Relaxed point defects in LiPrTiO4 (P4/nmm)

Each is one defect in a periodic cell, named by the atoms that it adds and removes. Nearby atoms may have rearranged, and its site needn't be the most stable one. Unless it was free, the lattice is the bulk crystal's, which may come from another functional.

One O vacancy (Li16O63Pr16Ti16, charge +2), relaxed in r2SCAN:
111
Lattice="7.4502 7.4502 0 -7.4502 7.4502 0 0 0 12.2077" pbc="T T T"
Li 0.932 2.8 0.016
Li -6.518 6.517 0.015
Li 0.932 6.509 0.013
Li -4.649 8.383 0.013
Li -0.94 8.383 0.018
Li 2.805 8.383 0.016
Li 6.514 8.383 0.015
Li 0.933 10.257 0.013
O -0.942 2.809 0.696
O 2.806 2.805 0.695
O -4.643 6.511 0.695
O -0.937 6.511 0.745
O 2.801 6.515 0.745
O 6.507 6.507 0.696
O -0.935 10.255 0.744
O 2.799 10.251 0.745
Ti -0.94 2.805 2.471
Ti 2.804 2.804 2.471
Ti -4.646 6.512 2.47
Ti -0.93 6.521 2.53
Ti 2.794 6.521 2.53
Ti 6.51 6.511 2.471
Ti -0.929 10.245 2.529
Ti 2.794 10.245 2.53
O -0.933 0.933 2.946
O 0.932 2.798 2.948
O -6.518 6.518 2.947
O -4.652 8.383 2.949
O -2.78 2.798 3.041
O -0.932 4.645 3.042
O 2.796 4.645 3.039
O -4.653 4.671 3.038
O -2.806 6.519 3.04
O 0.932 6.514 3.013
O 4.67 6.518 3.041
O -0.936 8.383 3.007
O 2.8 8.383 3.011
O -2.805 10.247 3.04
O 0.932 10.253 3.012
O -0.933 12.121 3.042
Pr 0.931 0.932 4.49
Pr -2.796 4.659 4.632
Pr 4.655 4.658 4.631
Pr 0.934 4.655 4.686
Pr -2.791 8.382 4.684
Pr 0.929 8.385 4.659
Pr 4.659 8.382 4.683
Pr 0.934 12.11 4.685
O -0.82 2.685 5.24
O 2.687 2.688 5.239
O -0.938 6.517 5.168
O 2.801 6.516 5.168
O -4.762 6.627 5.239
O 6.63 6.631 5.241
O -0.937 10.249 5.169
O 2.8 10.25 5.168
O -2.79 4.659 7.024
O -2.789 12.108 7.024
O 0.93 4.746 7.066
O -2.714 8.386 7.066
O 0.935 8.383 7.058
O 4.574 8.386 7.066
O 0.93 12.026 7.066
Pr -0.898 6.555 7.544
Pr 2.763 6.551 7.543
Pr -0.896 10.213 7.545
Pr 2.762 10.217 7.543
Pr -1.051 2.914 7.562
Pr -4.53 6.402 7.56
Pr 6.399 6.404 7.561
Pr -4.531 10.366 7.559
O -0.891 0.933 9.011
O 0.935 2.754 9.001
O -6.516 6.563 9.003
O -4.693 8.385 9.011
O -2.802 2.805 9.229
O -4.646 4.653 9.225
O -0.939 4.665 9.226
O 2.804 4.664 9.225
O -2.783 6.512 9.228
O 4.65 6.512 9.227
O -0.929 8.383 9.247
O 2.795 8.384 9.247
O 0.934 10.247 9.249
O -2.784 10.255 9.229
O -0.939 12.104 9.226
O 0.933 6.52 9.251
Ti 0.933 0.934 9.668
Ti 0.932 4.655 9.663
Ti -2.792 8.384 9.664
Ti 4.659 8.383 9.665
Ti 0.932 12.11 9.663
Ti -2.793 4.659 9.753
Ti 4.658 4.659 9.753
Ti 0.933 8.384 9.755
O 0.933 0.935 11.442
O 0.932 4.613 11.443
O -2.833 8.382 11.445
O 4.697 8.382 11.446
O 0.933 12.151 11.443
O -2.792 4.66 11.522
O 4.658 4.66 11.523
O 0.933 8.385 11.53
Li -0.924 4.664 12.196
Li 2.789 4.664 12.198
Li -2.785 6.527 12.198
Li 4.65 6.527 12.198
Li -2.785 10.24 12.197
Li 4.65 10.24 12.196
Li -0.924 12.102 12.196
Li 2.789 12.102 12.198

One Li vacancy (Li15O64Pr16Ti16, charge -1), loosely relaxed in r2SCAN:
111
Lattice="7.4502 7.4502 0 -7.4502 7.4502 0 0 0 12.2077" pbc="T T T"
Li -0.929 4.654 -0.001
Li -0.904 8.379 0.017
Li 2.794 8.38 0
Li 6.495 8.379 0.016
Li -0.932 12.105 -0.001
O -0.932 2.797 0.737
O -0.925 6.509 0.739
O 2.796 6.521 0.735
O 6.513 6.512 0.739
O -0.925 10.248 0.738
O 2.793 10.24 0.735
O 2.796 2.933 0.759
O -4.654 6.373 0.761
Ti -0.927 2.795 2.517
Ti 2.794 2.797 2.504
Ti -4.656 6.513 2.506
Ti -0.937 6.517 2.52
Ti 2.794 6.513 2.526
Ti -0.936 10.245 2.519
Ti 2.793 10.249 2.526
Ti -0.927 13.966 2.52
O -0.929 0.931 3.01
O 0.928 2.796 3.022
O -0.931 4.655 3.018
O -2.791 6.514 3.022
O 0.931 6.519 3.014
O 4.656 6.519 3.016
O -4.659 8.381 3.007
O -0.932 8.381 3.009
O 2.793 8.381 3.012
O -2.791 10.248 3.021
O 0.931 10.242 3.016
O 4.656 10.242 3.013
O -0.932 12.106 3.018
O 0.928 13.966 3.022
O 2.794 4.666 3.057
O 2.793 12.095 3.058
Pr -2.795 4.657 4.669
Pr 0.932 4.657 4.671
Pr 4.655 4.655 4.669
Pr -6.509 8.38 4.668
Pr -2.802 8.38 4.659
Pr 0.93 8.38 4.671
Pr 4.655 8.382 4.668
Pr 0.932 12.106 4.67
O -0.939 2.797 5.164
O -4.656 6.528 5.181
O -0.926 6.515 5.168
O 2.794 6.534 5.171
O 6.511 6.516 5.166
O -4.655 10.234 5.178
O -0.927 10.247 5.166
O 2.794 10.229 5.17
O -2.793 4.65 7.035
O 0.93 4.662 7.038
O 4.658 4.664 7.036
O -6.509 8.382 7.029
O -2.803 8.38 7.023
O 0.947 8.381 7.038
O 4.64 8.38 7.035
O 0.93 12.1 7.036
Pr -0.932 2.792 7.534
Pr -4.656 6.528 7.548
Pr -0.933 6.519 7.535
Pr 2.794 6.517 7.537
Pr 6.52 6.519 7.535
Pr -4.655 10.233 7.543
Pr -0.933 10.243 7.534
Pr 2.794 10.248 7.536
O -0.92 8.381 9.147
O 6.509 8.381 9.148
O 0.928 2.795 9.185
O -4.656 4.657 9.196
O -0.931 4.656 9.184
O 2.793 4.654 9.194
O -2.789 6.516 9.185
O 0.932 6.518 9.193
O 4.655 6.519 9.192
O -4.656 8.382 9.197
O 2.794 8.382 9.192
O -2.79 10.247 9.184
O 0.933 10.243 9.193
O 4.655 10.243 9.192
O -0.931 12.106 9.184
O 0.927 13.966 9.184
Ti 0.928 0.93 9.701
Ti -2.792 4.661 9.684
Ti 0.929 4.651 9.685
Ti -2.789 8.381 9.697
Ti 0.925 8.381 9.68
Ti 4.662 8.381 9.679
Ti -2.792 12.102 9.684
Ti 0.929 12.111 9.685
O 0.792 0.928 11.446
O -2.649 8.378 11.443
O -2.785 4.65 11.465
O 0.927 4.657 11.466
O 4.663 4.662 11.465
O 0.935 8.382 11.471
O 4.654 8.379 11.47
O 0.926 12.101 11.466
Li 1.021 2.704 12.204
Li -2.789 2.796 12.206
Li 2.796 4.68 12.19
Li 0.929 6.513 12.205
Li 4.661 6.514 12.205
Li -6.429 6.602 12.206
Li -2.881 6.605 12.205
Li -2.881 10.152 12.204
Li 0.928 10.247 12.205
Li 2.796 12.079 12.189

One Pr vacancy (Li16O64Pr15Ti16, charge -3), relaxed in r2SCAN:
111
Lattice="7.4502 7.4502 0 -7.4502 7.4502 0 0 0 12.2077" pbc="T T T"
Li -0.929 4.666 0.023
Li 2.795 4.666 0.029
Li -2.787 6.519 0.026
Li 0.933 6.533 0.025
Li 4.652 6.52 0.023
Li -0.919 8.382 0.027
Li 2.786 8.383 0.026
Li -2.787 10.245 0.022
Li 0.933 10.233 0.027
Li 4.652 10.246 0.024
Li -0.93 12.099 0.025
Li 2.794 12.099 0.026
O -0.935 2.808 0.683
O 2.8 2.803 0.683
O -4.649 6.51 0.683
O -0.915 6.533 0.745
O 2.781 6.539 0.746
O -0.915 10.23 0.745
O 2.78 10.227 0.746
O -0.938 13.958 0.682
Ti -0.895 2.762 2.485
Ti 2.76 2.761 2.485
Ti -4.69 6.553 2.485
Ti -0.94 10.253 2.55
Ti -0.896 14.002 2.485
Ti -0.94 6.51 2.55
Ti 2.805 6.512 2.55
Ti 2.805 10.253 2.551
O 0.933 2.842 2.886
O -4.603 8.382 2.873
O 6.467 8.382 2.868
O 0.932 13.922 2.887
O -2.792 2.801 2.981
O -4.653 4.657 2.978
O -0.932 4.657 2.981
O 2.799 4.658 2.974
O -2.793 6.513 2.979
O 4.658 6.514 2.981
O -2.793 10.249 2.983
O -0.934 12.106 2.977
O 0.933 6.512 3.058
O -0.94 8.382 3.055
O 2.805 8.383 3.059
O 0.932 10.253 3.058
Pr 0.936 4.528 4.65
Pr -2.924 8.378 4.65
Pr 4.792 8.379 4.647
Pr 0.932 12.236 4.65
Pr -2.793 4.659 4.674
Pr 4.655 4.659 4.673
Pr 0.931 8.383 4.673
O -1.081 2.939 5.198
O 2.944 2.945 5.198
O -4.504 6.371 5.199
O 6.361 6.364 5.2
O -0.946 6.505 5.174
O 2.806 6.5 5.174
O -0.943 10.262 5.174
O 2.809 10.263 5.174
O 0.929 4.602 7.039
O -2.845 8.385 7.039
O 0.936 8.382 7.036
O 4.705 8.382 7.037
O 0.931 12.164 7.038
O -2.788 4.656 7.115
O -2.791 12.106 7.116
O -6.515 8.381 7.374
Pr -0.905 2.77 7.514
Pr 2.77 2.769 7.514
Pr -4.682 6.545 7.514
Pr -0.947 6.502 7.511
Pr 2.813 6.503 7.51
Pr -0.95 10.263 7.511
Pr 2.815 10.264 7.51
Pr -0.905 13.994 7.513
O 0.933 10.241 9.149
O -0.925 4.662 9.195
O 2.791 4.661 9.191
O -2.789 6.524 9.193
O 0.933 6.524 9.152
O 4.655 6.525 9.196
O -0.927 8.382 9.15
O 2.793 8.383 9.151
O -2.79 10.24 9.198
O 4.654 10.24 9.196
O -0.926 12.104 9.193
O 2.79 12.103 9.191
O 0.933 2.825 9.277
O -4.626 8.382 9.272
O 6.49 8.382 9.269
O 0.931 13.94 9.28
Ti 0.932 0.933 9.637
Ti 0.933 8.383 9.642
Ti -2.793 4.658 9.66
Ti 0.933 4.665 9.697
Ti 4.658 4.657 9.661
Ti -2.787 8.382 9.698
Ti 4.652 8.382 9.698
Ti 0.932 12.1 9.696
O 0.934 8.385 11.437
O 0.933 0.934 11.457
O -2.792 4.66 11.457
O 0.934 4.699 11.486
O 4.659 4.659 11.458
O -2.754 8.38 11.488
O 4.62 8.382 11.487
O 0.932 12.063 11.486
Li -0.918 0.933 12.19
Li 0.933 2.787 12.177
Li -6.518 6.528 12.175
Li -4.667 8.382 12.186

One Pr vacancy (Li16O64Pr15Ti16, charge -2, atomic moments summing to 0.9 μB), loosely relaxed in r2SCAN:
111
Lattice="7.4502 7.4502 0 -7.4502 7.4502 0 0 0 12.2077" pbc="T T T"
Li -0.929 4.665 0.018
Li 2.795 4.665 0.022
Li -2.786 6.52 0.019
Li 0.933 6.53 0.01
Li 4.651 6.52 0.018
Li -0.92 8.382 0.015
Li 2.786 8.383 0.013
Li -2.786 10.244 0.016
Li 0.932 10.235 0.013
Li 4.651 10.245 0.018
Li -0.929 12.1 0.019
Li 2.794 12.1 0.02
O -0.934 2.803 0.688
O 2.799 2.798 0.688
O -4.65 6.515 0.688
O -0.914 6.534 0.741
O 2.779 6.539 0.741
O -0.913 10.229 0.741
O 2.777 10.226 0.742
O -0.937 13.962 0.688
Ti -0.902 2.768 2.485
Ti 2.767 2.766 2.485
Ti -4.683 6.547 2.485
Ti -0.934 6.515 2.54
Ti 2.799 6.516 2.54
Ti -0.934 10.249 2.54
Ti 2.799 10.248 2.541
Ti -0.903 13.996 2.485
O 0.933 2.834 2.896
O -4.613 8.382 2.896
O 6.478 8.382 2.891
O 0.932 13.929 2.896
O -2.792 2.796 2.973
O -4.654 4.658 2.97
O -0.931 4.656 2.974
O 2.797 4.656 2.968
O -2.793 6.518 2.972
O 4.658 6.518 2.973
O -0.939 8.382 3.049
O -2.794 10.245 2.974
O -0.932 12.108 2.972
O 0.932 6.51 3.055
O 2.805 8.382 3.054
O 0.932 10.254 3.055
Pr 0.935 4.539 4.665
Pr -2.794 4.657 4.685
Pr 4.655 4.658 4.685
Pr -2.911 8.38 4.668
Pr 0.93 8.381 4.679
Pr 4.781 8.38 4.666
Pr 0.934 12.226 4.664
O -1.088 2.951 5.196
O 2.95 2.953 5.196
O -4.496 6.361 5.197
O 6.357 6.358 5.197
O -0.947 6.505 5.175
O 2.808 6.501 5.175
O -0.943 10.261 5.175
O 2.807 10.262 5.175
O 0.93 4.607 7.043
O -2.845 8.384 7.043
O 0.936 8.382 7.04
O 4.705 8.383 7.041
O 0.931 12.159 7.042
O -2.789 4.656 7.112
O -2.791 12.105 7.113
O -6.517 8.381 7.303
Pr -0.921 2.782 7.52
Pr -4.665 6.534 7.52
Pr -0.947 6.506 7.518
Pr 2.813 6.506 7.519
Pr 6.528 6.532 7.519
Pr -4.664 10.231 7.52
Pr -0.951 10.259 7.52
Pr 2.815 10.259 7.52
O -0.926 4.66 9.196
O 2.791 4.66 9.194
O -2.79 6.524 9.197
O 0.933 6.52 9.16
O 4.656 6.524 9.198
O -0.93 8.382 9.157
O 2.796 8.383 9.159
O -2.791 10.241 9.202
O 0.933 10.245 9.156
O 4.656 10.241 9.2
O -0.926 12.105 9.196
O 2.791 12.105 9.194
O 0.933 2.812 9.255
O -4.639 8.382 9.254
O 6.503 8.382 9.251
O 0.932 13.953 9.258
Ti 0.933 8.383 9.646
Ti 0.932 0.932 9.67
Ti -2.793 4.657 9.67
Ti 0.933 4.661 9.695
Ti 4.658 4.657 9.67
Ti -2.789 8.382 9.695
Ti 4.655 8.382 9.695
Ti 0.932 12.103 9.695
O 0.933 8.385 11.439
O 0.933 0.934 11.474
O -2.792 4.659 11.464
O 0.933 4.689 11.483
O 4.658 4.659 11.465
O -2.761 8.38 11.484
O 4.626 8.382 11.484
O 0.932 12.072 11.483
Li -0.926 0.933 12.193
Li 0.932 2.792 12.184
Li -6.518 6.523 12.182
Li -4.66 8.382 12.189

One Ti vacancy (Li16O64Pr16Ti15, charge -4), loosely relaxed in r2SCAN:
111
Lattice="7.4502 7.4502 0 -7.4502 7.4502 0 0 0 12.2077" pbc="T T T"
O -1.036 2.903 0.744
O -4.548 6.412 0.743
O -0.939 6.51 0.748
O 2.802 6.512 0.748
O 2.799 10.248 0.748
O -4.548 10.348 0.744
O -0.936 10.252 0.748
O -1.041 13.858 0.744
Ti -0.932 2.795 2.495
Ti -4.654 6.517 2.494
Ti -0.942 6.508 2.539
Ti 2.806 6.507 2.538
Ti -4.654 10.244 2.495
Ti -0.941 10.254 2.539
Ti 2.805 10.254 2.538
Ti -0.933 13.966 2.494
O -2.795 2.8 3.044
O 0.932 2.811 2.99
O -4.649 4.654 3.042
O -0.936 4.657 3.045
O 2.801 4.657 3.042
O -2.792 6.513 3.045
O 0.932 6.512 3.006
O 4.655 6.512 3.045
O -4.638 8.381 2.991
O -0.936 8.381 3.004
O 2.8 8.381 3.006
O 6.5 8.381 2.985
O -2.792 10.249 3.046
O 0.932 10.249 3.007
O -0.937 12.104 3.046
O 0.932 13.95 2.99
Pr 0.928 0.931 4.646
Pr 0.936 4.638 4.686
Pr -2.796 4.658 4.712
Pr 4.654 4.657 4.712
Pr -2.804 8.378 4.686
Pr 0.929 8.382 4.661
Pr 4.676 8.379 4.683
Pr 0.936 12.121 4.686
O -0.925 6.521 5.139
O 2.789 6.523 5.139
O -0.928 10.24 5.138
O 2.793 10.238 5.139
O -0.926 2.787 5.182
O -4.663 6.526 5.185
O -4.661 10.235 5.184
O -0.922 13.975 5.184
O -6.514 8.38 6.926
O -2.791 4.654 7.045
O 0.932 4.741 6.996
O -2.713 8.381 6.999
O 0.936 8.379 6.994
O 4.572 8.382 6.997
O 0.933 12.023 6.997
O -2.792 12.106 7.045
Pr -0.93 6.519 7.541
Pr 2.795 6.518 7.542
Pr -0.926 10.242 7.542
Pr 2.792 10.243 7.541
Pr -0.87 2.737 7.635
Pr 2.734 2.737 7.636
Pr -4.714 6.575 7.637
Pr -0.872 14.025 7.635
O 0.932 2.914 9.138
O -4.534 8.381 9.139
O 6.397 8.382 9.136
O 0.932 13.847 9.138
O -0.943 4.679 9.19
O 2.808 4.679 9.189
O -2.77 6.506 9.19
O 0.933 6.536 9.171
O 4.635 6.506 9.191
O -0.912 8.38 9.17
O 2.777 8.38 9.171
O 0.934 10.225 9.17
O -2.77 10.256 9.19
O 4.634 10.256 9.192
O -0.943 12.083 9.188
O 2.808 12.082 9.188
Ti 0.932 4.614 9.687
Ti -2.793 4.656 9.667
Ti -2.834 8.381 9.688
Ti 0.932 8.381 9.685
Ti 4.698 8.381 9.687
Ti -2.792 12.106 9.666
Ti 0.933 12.146 9.686
O -2.793 4.658 11.458
O 0.93 4.658 11.505
O 4.657 4.656 11.457
O -2.789 8.381 11.505
O 0.934 8.382 11.497
O 4.653 8.38 11.505
O 0.931 12.1 11.504
Li -0.836 0.931 12.139
O 0.929 0.931 12.122
Li 0.918 2.696 12.141
Li -6.519 6.617 12.129
Li -4.757 8.39 12.13
Li -0.925 4.662 12.171
Li 2.786 4.657 12.172
Li -2.791 6.528 12.17
Li 0.932 6.504 12.202
Li 4.653 6.524 12.169
Li -0.944 8.381 12.203
Li 2.809 8.38 12.203
Li -2.789 10.236 12.171
Li 4.653 10.237 12.17
Li 0.932 10.257 12.202
Li -0.924 12.102 12.171
Li 2.787 12.103 12.173

One Ti vacancy (Li16O64Pr16Ti15, charge -3, atomic moments summing to 0.8 μB), relaxed in r2SCAN:
111
Lattice="7.4502 7.4502 0 -7.4502 7.4502 0 0 0 12.2077" pbc="T T T"
O -0.961 2.827 0.723
O -4.625 6.49 0.722
O -4.626 10.273 0.723
O -0.962 13.937 0.722
O -0.932 6.516 0.758
O 2.796 6.519 0.757
O -0.93 10.245 0.758
O 2.793 10.241 0.757
Ti -0.931 2.794 2.5
Ti -4.656 6.519 2.499
Ti -0.937 6.512 2.546
Ti 2.801 6.512 2.546
Ti 6.519 6.518 2.499
Ti -4.656 10.243 2.5
Ti -0.937 10.249 2.546
Ti 2.8 10.249 2.546
O -2.788 2.797 3.025
O 0.932 2.796 2.987
O -4.653 4.661 3.021
O -0.934 4.65 3.025
O 2.797 4.65 3.022
O -2.799 6.515 3.025
O 0.932 6.513 3.024
O 4.662 6.515 3.025
O -4.653 8.381 2.988
O -0.936 8.381 3.021
O 2.799 8.381 3.024
O 6.516 8.381 2.982
O -2.799 10.247 3.025
O 0.932 10.248 3.025
O -0.934 12.111 3.024
O 0.932 13.965 2.987
Pr 0.928 0.929 4.666
Pr 0.935 4.631 4.692
Pr -2.797 4.656 4.712
Pr 4.653 4.656 4.712
Pr -2.814 8.381 4.692
Pr 0.927 8.379 4.67
Pr 4.687 8.38 4.692
Pr 0.936 12.133 4.692
O -0.942 6.507 5.14
O 2.805 6.511 5.14
O -0.941 10.255 5.14
O 2.803 10.251 5.14
O -0.917 2.781 5.182
O -4.666 6.531 5.183
O -4.669 10.23 5.183
O -0.919 13.979 5.182
O -2.791 4.654 7.044
O 0.93 4.708 7.015
O -6.515 8.381 6.952
O -2.744 8.381 7.016
O 0.935 8.381 6.987
O 4.603 8.382 7.015
O -2.791 12.106 7.044
O 0.93 12.054 7.015
Pr -0.937 6.512 7.541
Pr 2.802 6.51 7.542
Pr -0.938 10.249 7.541
Pr 2.802 10.251 7.542
Pr -0.871 2.732 7.647
Pr 2.734 2.733 7.648
Pr -4.718 6.579 7.648
Pr 6.581 6.58 7.647
O 0.932 2.907 9.192
O -0.945 4.678 9.198
O 2.809 4.678 9.198
O -2.771 6.504 9.198
O 0.932 6.535 9.153
O 4.635 6.504 9.199
O -4.542 8.381 9.194
O -0.913 8.38 9.153
O 2.778 8.381 9.153
O 6.406 8.381 9.192
O 0.932 10.226 9.151
O -2.77 10.258 9.2
O 4.634 10.258 9.201
O -0.944 12.084 9.196
O 2.809 12.084 9.196
O 0.932 13.855 9.194
Ti 0.932 4.628 9.693
Ti -2.793 4.656 9.685
Ti 4.658 4.656 9.685
Ti -2.821 8.381 9.693
Ti 0.932 8.381 9.668
Ti 4.685 8.381 9.693
Ti 0.932 12.133 9.693
O -2.793 4.659 11.486
O 0.931 4.679 11.513
O -2.769 8.38 11.513
O 0.933 8.382 11.48
O 4.633 8.38 11.513
O -2.791 12.107 11.486
O 0.932 12.08 11.512
O 0.932 0.932 11.807
Li 0.929 2.807 12.06
Li -4.643 8.384 12.055
Li 6.506 8.381 12.063
Li 0.932 13.955 12.053
Li -0.925 4.665 12.195
Li 2.788 4.663 12.197
Li -2.787 6.527 12.196
Li 0.932 6.517 12.202
Li 4.65 6.525 12.195
Li -0.931 8.38 12.203
Li 2.796 8.38 12.203
Li -2.785 10.237 12.196
Li 0.932 10.244 12.202
Li 4.649 10.238 12.194
Li -0.923 12.098 12.197
Li 2.787 12.098 12.198

One interstitial O atom (Li16O65Pr16Ti16, charge -2), relaxed in r2SCAN:
113
Lattice="7.4502 7.4502 0 -7.4502 7.4502 0 0 0 12.2077" pbc="T T T"
Li 0.956 2.77 -0.001
Li -0.932 4.657 0.002
Li -4.658 8.383 0
Li 2.793 8.382 0.001
Li -0.932 12.108 0.002
Li 2.793 4.635 0.094
Li -4.657 4.68 0.094
O -0.909 2.779 0.703
O -0.957 6.535 0.703
O 2.793 6.547 0.68
O -0.953 10.231 0.703
O 2.792 10.218 0.679
O -0.911 13.986 0.703
O -4.657 6.587 0.785
O -4.658 10.179 0.786
Ti -0.92 2.784 2.497
Ti -0.944 6.531 2.498
Ti 2.794 6.532 2.465
Ti 6.53 6.53 2.498
Ti -0.943 10.234 2.497
Ti 2.793 10.233 2.464
Ti -4.657 6.531 2.584
Ti -4.657 10.233 2.585
O 2.794 4.687 2.83
O 2.794 12.078 2.829
O -0.932 4.657 2.946
O -0.932 12.107 2.945
O 0.921 2.779 3.042
O -6.529 6.535 3.041
O -2.785 6.535 3.042
O 0.931 6.537 2.976
O 4.656 6.535 2.976
O -0.909 8.382 2.97
O 2.793 8.382 2.993
O 6.498 8.382 2.97
O -2.784 10.23 3.041
O 0.931 10.227 2.976
O 4.656 10.228 2.977
O -4.657 8.382 3.16
Pr -2.801 4.616 4.648
Pr 0.938 4.699 4.648
Pr 4.65 4.701 4.648
Pr 0.936 12.064 4.647
Pr 0.935 8.382 4.658
Pr 4.653 8.379 4.657
Pr 0.894 0.931 4.782
Pr -2.757 8.381 4.781
O 2.795 3.281 5.064
O -4.658 6.033 5.065
O 2.792 6.562 5.15
O 2.795 10.204 5.149
O -0.955 2.794 5.157
O -0.907 6.52 5.158
O 6.496 6.52 5.158
O -0.908 10.243 5.157
O -4.657 8.382 6.103
O -2.794 4.631 7.047
O 0.932 4.685 7.048
O 4.656 4.681 7.047
O 0.933 12.083 7.047
O 0.445 0.93 7.138
O -2.308 8.384 7.139
O 0.97 8.38 7.054
O 4.616 8.384 7.053
Pr 2.794 2.835 7.421
Pr -4.655 6.48 7.422
Pr 2.796 6.525 7.549
Pr 2.792 10.239 7.549
Pr -0.975 2.786 7.557
Pr -0.89 6.528 7.557
Pr 6.474 6.527 7.557
Pr -0.884 10.238 7.558
O -4.657 8.383 9.041
O 0.946 2.804 9.165
O 2.794 4.677 9.232
O -6.504 6.51 9.167
O -2.809 6.51 9.166
O 0.947 6.519 9.233
O 4.641 6.519 9.233
O 2.794 8.382 9.207
O 0.949 10.245 9.234
O 4.639 10.245 9.234
O -2.808 10.254 9.167
O 2.794 12.086 9.231
O -0.931 4.657 9.256
O -0.931 12.108 9.257
O -0.901 8.382 9.37
O 6.488 8.382 9.37
Ti -6.508 8.383 9.622
Ti -2.806 8.382 9.622
Ti 0.943 4.645 9.709
Ti 4.645 4.646 9.709
Ti -2.805 4.669 9.708
Ti 0.945 8.382 9.741
Ti 4.642 8.382 9.74
Ti 0.943 12.119 9.708
O -6.456 8.385 11.42
O -2.86 8.382 11.42
O 0.946 4.634 11.503
O -2.809 4.681 11.502
O 0.957 8.384 11.526
O 4.628 8.382 11.526
O -2.809 12.086 11.503
O 0.946 12.13 11.502
Li -0.911 0.932 12.118
Li -0.954 8.383 12.118
Li -2.793 2.797 12.205
Li -6.494 6.546 12.205
Li -2.821 6.546 12.205
Li 0.928 6.518 12.205
Li 4.657 6.518 12.206
Li -2.82 10.22 12.206
Li 0.928 10.248 12.205

One interstitial O atom (Li16O65Pr16Ti16, charge -1, atomic moments summing to 0.9 μB), loosely relaxed in r2SCAN:
113
Lattice="7.4502 7.4502 0 -7.4502 7.4502 0 0 0 12.2077" pbc="T T T"
Li -2.799 2.8 0.002
Li 2.793 4.637 0.044
Li -4.657 4.676 0.045
Li 0.935 6.515 0.005
Li 4.651 6.515 0.005
Li -4.657 8.383 0.016
Li 2.793 8.38 0.049
Li 0.935 10.25 0.002
O -0.916 2.786 0.7
O -0.95 6.528 0.699
O 2.794 6.511 0.709
O -0.946 10.236 0.7
O 2.792 10.249 0.706
O -0.917 13.978 0.698
O -4.657 6.555 0.771
O -4.658 10.211 0.772
Ti -0.93 2.789 2.489
Ti -0.935 6.523 2.488
Ti 2.793 6.514 2.494
Ti 6.522 6.523 2.488
Ti -0.933 10.24 2.489
Ti 2.793 10.247 2.49
Ti -4.657 6.536 2.564
Ti -4.657 10.226 2.564
O 2.794 12.097 2.938
O 0.917 2.779 3.033
O -0.933 4.656 2.958
O 2.793 4.663 2.951
O -6.533 6.534 3.03
O -2.78 6.534 3.032
O 0.932 6.518 2.987
O 4.654 6.518 2.988
O -0.888 8.381 2.959
O 2.793 8.38 2.976
O 6.476 8.381 2.959
O -2.78 10.229 3.032
O 0.933 10.243 2.989
O 4.653 10.243 2.987
O -0.93 12.107 2.958
O -4.657 8.382 3.103
Pr 0.834 0.925 4.726
Pr -2.791 4.628 4.66
Pr 0.916 4.688 4.659
Pr 4.671 4.684 4.659
Pr -2.697 8.379 4.726
Pr 0.954 8.38 4.655
Pr 4.633 8.384 4.655
Pr 0.928 12.082 4.66
O 2.792 3.124 5.124
O -4.655 6.185 5.129
O 2.792 10.207 5.15
O -0.959 2.808 5.155
O -0.901 6.502 5.154
O 6.485 6.502 5.154
O 2.795 6.557 5.15
O -0.901 10.258 5.155
O -4.657 8.435 5.94
O 0.961 4.673 7.049
O 4.626 4.675 7.049
O 0.952 8.384 7.046
O 4.635 8.381 7.046
O 0.481 0.925 7.107
O -2.819 4.641 7.05
O -2.343 8.375 7.108
O 0.957 12.088 7.051
Pr 2.795 2.862 7.505
Pr -4.658 6.466 7.491
Pr 2.791 6.532 7.544
Pr 2.796 10.234 7.543
Pr -0.972 2.776 7.552
Pr -0.89 6.534 7.552
Pr 6.481 6.533 7.553
Pr -0.894 10.227 7.552
O -4.657 8.385 9.024
O 0.943 2.802 9.176
O -0.932 4.657 9.233
O 2.794 4.675 9.233
O -6.505 6.514 9.176
O -2.807 6.514 9.174
O 0.946 6.523 9.23
O 4.642 6.523 9.228
O 2.794 8.382 9.201
O 0.948 10.242 9.228
O 4.639 10.242 9.229
O -2.806 10.253 9.177
O -0.931 12.108 9.233
O 2.794 12.098 9.219
O -0.904 8.383 9.36
O 6.491 8.383 9.36
Ti -6.516 8.382 9.639
Ti -2.797 8.382 9.639
Ti -2.797 4.661 9.702
Ti 0.933 4.655 9.707
Ti 4.655 4.656 9.707
Ti 0.95 8.383 9.746
Ti 4.637 8.382 9.745
Ti 0.935 12.111 9.703
O -6.455 8.385 11.432
O -2.86 8.382 11.432
O 0.937 4.64 11.495
O -2.803 4.675 11.491
O 0.968 8.383 11.53
O 4.617 8.381 11.53
O -2.801 12.093 11.495
O 0.94 12.123 11.492
Li -0.919 0.932 12.127
Li -0.945 8.382 12.127
Li 0.949 2.778 12.202
Li -0.933 4.657 12.2
Li -6.5 6.537 12.199
Li -2.815 6.537 12.199
Li -2.813 10.228 12.201
Li -0.93 12.107 12.2
